Relaxed surfaces of CoFe4Al5 (P4/m)

Miller indices refer to the conventional cell with roughly a = 6.3 Å, c = 3.1 Å. A slab's termination, or an adsorbate's site, needn't be the most stable one. Unless it was free, the lattice is the bulk crystal's, which may come from another functional.

A (211) slab (60 Al, 12 Co and 48 Fe atoms), relaxed in r2SCAN:
120
Lattice="9.2817 0 0 3.4324 12.6224 0 0 0 24.6762" pbc="T T F"
Al 1.87 0.566 6.895
Al 8.681 1.866 6.923
Al 6.223 3.109 6.871
Al 8.227 6.877 6.895
Al 5.757 8.177 6.923
Al 3.298 9.42 6.871
Al 3.701 4.29 7.004
Al 10.657 5.49 7.003
Al 10.058 10.602 7.004
Al 7.733 11.801 7.003
Fe 5.961 5.655 7.106
Fe 12.319 11.966 7.106
Fe 6.487 0.585 7.21
Fe 4.089 1.801 7.162
Co 1.577 3.006 7.184
Fe 8.42 4.388 7.176
Fe 3.562 6.896 7.21
Fe 10.446 8.112 7.162
Co 7.935 9.317 7.184
Fe 5.495 10.699 7.176
Fe 0.371 0.617 9.02
Fe 6.728 6.929 9.02
Fe 7.13 1.92 9.077
Fe 4.686 3.147 9.144
Fe 9.138 5.642 9.148
Fe 4.205 8.231 9.077
Fe 11.043 9.458 9.144
Fe 6.213 11.953 9.148
Al 2.545 1.954 9.174
Al 9.426 3.185 9.157
Al 6.899 4.435 9.183
Al 4.494 5.737 9.244
Al 8.902 8.265 9.174
Al 6.502 9.496 9.157
Al 3.975 10.747 9.183
Al 10.851 12.048 9.244
Al 4.986 0.642 9.257
Co 2.329 4.493 9.277
Al 2.062 6.953 9.257
Co 8.686 10.804 9.277
Al 8.539 1.562 11.212
Al 5.614 7.873 11.212
Al 1.71 0.322 11.255
Co 6.349 0.332 11.34
Fe 3.917 1.588 11.334
Al 6.11 2.829 11.283
Fe 1.485 2.851 11.283
Al 3.674 4.129 11.302
Fe 8.307 4.096 11.263
Fe 5.872 5.374 11.301
Al 10.525 5.378 11.306
Co 3.424 6.643 11.34
Al 8.067 6.633 11.255
Fe 10.274 7.899 11.334
Al 3.185 9.141 11.283
Fe 7.842 9.163 11.283
Fe 5.383 10.407 11.263
Al 10.031 10.441 11.302
Al 7.601 11.689 11.306
Fe 12.229 11.686 11.301
Fe 0.659 1.28 13.342
Co 7.51 2.535 13.336
Fe 7.017 7.591 13.342
Co 4.585 8.847 13.336
Fe 3.091 0.016 13.393
Al 7.749 0.038 13.393
Al 2.867 2.546 13.421
Fe 5.062 3.804 13.376
Al 9.69 3.801 13.37
Al 7.26 5.05 13.375
Fe 2.626 5.083 13.413
Al 4.824 6.349 13.393
Fe 9.448 6.327 13.393
Al 9.224 8.857 13.421
Al 6.766 10.112 13.37
Fe 11.419 10.116 13.376
Al 4.335 11.361 13.375
Fe 8.983 11.394 13.413
Al 5.319 1.306 13.464
Al 2.395 7.617 13.464
Al 8.872 2.226 15.42
Al 6.44 3.442 15.432
Co 8.605 4.686 15.399
Al 5.947 8.537 15.42
Al 3.515 9.753 15.432
Co 5.68 10.997 15.399
Al 2.032 0.914 15.502
Fe 1.796 3.537 15.529
Al 4.034 4.743 15.493
Fe 6.248 6.032 15.532
Al 10.789 5.994 15.519
Al 8.389 7.225 15.502
Fe 8.153 9.848 15.529
Al 10.391 11.055 15.493
Al 7.864 12.305 15.519
Fe 12.605 12.343 15.532
Fe 6.729 0.948 15.599
Fe 3.804 7.259 15.599
Fe 4.205 2.25 15.656
Fe 10.562 8.561 15.656
Fe 0.488 1.067 17.515
Fe 7.371 2.282 17.466
Fe 2.514 4.791 17.5
Co 9.356 6.173 17.492
Fe 6.845 7.378 17.515
Fe 4.447 8.594 17.466
Fe 8.871 11.103 17.5
Co 6.432 12.485 17.492
Fe 4.972 3.524 17.57
Fe 11.329 9.835 17.57
Al 9.558 3.689 17.673
Al 7.232 4.888 17.672
Al 6.634 10 17.673
Al 4.308 11.2 17.672
Al 5.177 1.001 17.753
Al 2.707 2.302 17.781
Al 4.711 6.07 17.805
Al 2.252 7.313 17.753
Al 9.064 8.613 17.781
Al 11.068 12.381 17.805
